Relaxed crystal structures

Sr3UO6 (P21/c), relaxed in r2SCANh:
{"group": "P2_1/c", "cell": {"a": 5.993, "b": 6.226, "c": 10.452, "beta": 124.59}, "sites": [["Sr", "2a", 0, 0, 0], ["Sr", "4e", 0.2286, 0.0507, 0.7438], ["U", "2d", 0.5, 0, 0.5], ["O", "4e", 0.1686, 0.1764, 0.4496], ["O", "4e", 0.2505, 0.7269, 0.4242], ["O", "4e", 0.3933, 0.061, 0.2754]]}

SrTaO2N (P212121), relaxed in r2SCANh:
{"group": "P2_12_12_1", "cell": {"a": 5.729, "b": 7.954, "c": 5.728}, "sites": [["Sr", "4a", 0.0084, 0.2544, 0.2492], ["Ta", "4a", 0.0171, -0.001, 0.7388], ["O", "4a", 0.496, 0.2506, 0.2987], ["O", "4a", 0.7382, 0.9728, 0.5233], ["N", "4a", 0.2563, 0.0223, 0.9983]]}

SrTaO2N (Pmc21), relaxed in r2SCANh:
{"group": "Pmc2_1", "cell": {"a": 3.964, "b": 5.764, "c": 5.759}, "sites": [["Sr", "2a", 0, 0.7352, 0], ["Ta", "2b", 0.5, 0.2336, -0.0008], ["O", "2a", 0, 0.2712, 0.9695], ["O", "2b", 0.5, 0.5146, 0.2035], ["N", "2b", 0.5, 0.0106, 0.2388]]}

Sr2TaO3N (P42/m), relaxed in r2SCANh:
{"group": "P4_2/m", "cell": {"a": 5.733, "c": 12.504}, "sites": [["Sr", "8k", 0.2482, 0.7318, 0.1444], ["Ta", "4j", 0.2499, 0.2319, 0], ["O", "8k", 0.247, 0.2727, 0.1602], ["O", "2b", 0.5, 0.5, 0], ["O", "2c", 0, 0.5, 0], ["N", "2a", 0, 0, 0], ["N", "2d", 0, 0.5, 0.5]]}

Sr2TaO3N (I4mm), relaxed in r2SCANh:
{"group": "I4mm", "cell": {"a": 3.962, "c": 13.101}, "sites": [["Sr", "2a", 0, 0, 0.361], ["Sr", "2a", 0, 0, 0.666], ["Ta", "2a", 0, 0, 0.0178], ["N", "2a", 0, 0, 0.1619], ["O", "2a", 0, 0, 0.8485], ["O", "4b", 0, 0.5, 1.0017]]}
